Relaxed crystal structures

K2GeSe3 (P-1), relaxed in HSE06:
{"group": "P-1", "cell": {"a": 6.914, "b": 7.548, "c": 8.728, "alpha": 76.14, "beta": 73.11, "gamma": 66.78}, "sites": [["K", "2i", 0.1127, 0.2026, 0.1074], ["K", "2i", 0.3441, 0.5386, 0.321], ["Ge", "2i", 0.3612, 0.0581, 0.681], ["Se", "2i", 0.1678, 0.3795, 0.7161], ["Se", "2i", 0.2764, 0.9675, 0.4643], ["Se", "2i", 0.365, 0.821, 0.904]]}

KLiSe (P4/nmm), relaxed in HSE06:
{"group": "P4/nmm", "origin": 2, "cell": {"a": 4.499, "c": 7.236}, "sites": [["K", "2c", 0.25, 0.25, 0.6618], ["Li", "2a", 0.75, 0.25, 0], ["Se", "2c", 0.25, 0.25, 0.191]]}

K3TaSe4 (I-43m), relaxed in HSE06:
{"group": "I-43m", "cell": {"a": 8.103}, "sites": [["K", "6b", 0, 0.5, 0.5], ["Ta", "2a", 0, 0, 0], ["Se", "8c", 0.1714, 0.1714, 0.1714]]}

K4HfSe4 (P-43m), relaxed in HSE06:
{"group": "P-43m", "cell": {"a": 6.946}, "sites": [["Hf", "1a", 0, 0, 0], ["K", "1b", 0.5, 0.5, 0.5], ["K", "3c", 0, 0.5, 0.5], ["Se", "4e", 0.211, 0.211, 0.211]]}

K4HfSe4 (I-42m), relaxed in HSE06:
{"group": "I-42m", "cell": {"a": 11.144, "c": 7.169}, "sites": [["K", "8i", 0.1671, 0.1671, 0.3432], ["Hf", "2a", 0, 0, 0], ["Se", "8i", 0.1286, 0.1286, 0.7949]]}

K3SbSe3 (R3m), relaxed in HSE06:
{"group": "R3m", "cell": {"a": 11.306, "c": 6.608}, "sites": [["Sb", "3a", 0, 0, 0], ["K", "9b", 0.8183, 0.1817, 0.6785], ["Se", "9b", 0.1185, 0.8815, 0.8394]]}

KLiSe (Pnma), relaxed in HSE06:
{"group": "Pnma", "cell": {"a": 7.757, "b": 4.384, "c": 9.358}, "sites": [["K", "4c", 0.0064, 0.25, 0.6861], ["Li", "4c", 0.1125, 0.25, 0.0238], ["Se", "4c", 0.294, 0.25, 0.4201]]}

RbK3Se2 (P42/mcm), relaxed in HSE06:
{"group": "P4_2/mcm", "cell": {"a": 7.798, "c": 7.796}, "sites": [["Rb", "2b", 0, 0, 0.25], ["K", "2d", 0.5, 0.5, 0.25], ["K", "4e", 0, 0.5, 0.25], ["Se", "4i", 0.2561, 0.2561, 0]]}

K3BSe3 (R3m), relaxed in HSE06:
{"group": "R3m", "cell": {"a": 12.112, "c": 5.892}, "sites": [["B", "3a", 0, 0, 0], ["K", "9b", 0.8271, 0.1729, 0.8375], ["Se", "9b", 0.094, 0.906, 0.9966]]}

K5AlSe4 (P-42m), relaxed in HSE06:
{"group": "P-42m", "cell": {"a": 6.808, "c": 7.135}, "sites": [["K", "1a", 0, 0, 0], ["K", "4n", 0.2561, 0.2561, 0.3331], ["Al", "1d", 0.5, 0.5, 0], ["Se", "4n", 0.2944, 0.2944, 0.7988]]}

K3AuSe2 (R-3c), relaxed in HSE06:
{"group": "R-3c", "cell": {"a": 8.967, "c": 18.404}, "sites": [["K", "18e", 0.2873, 0, 0.25], ["Au", "6b", 0, 0, 0], ["Se", "12c", 0, 0, 0.1321]]}
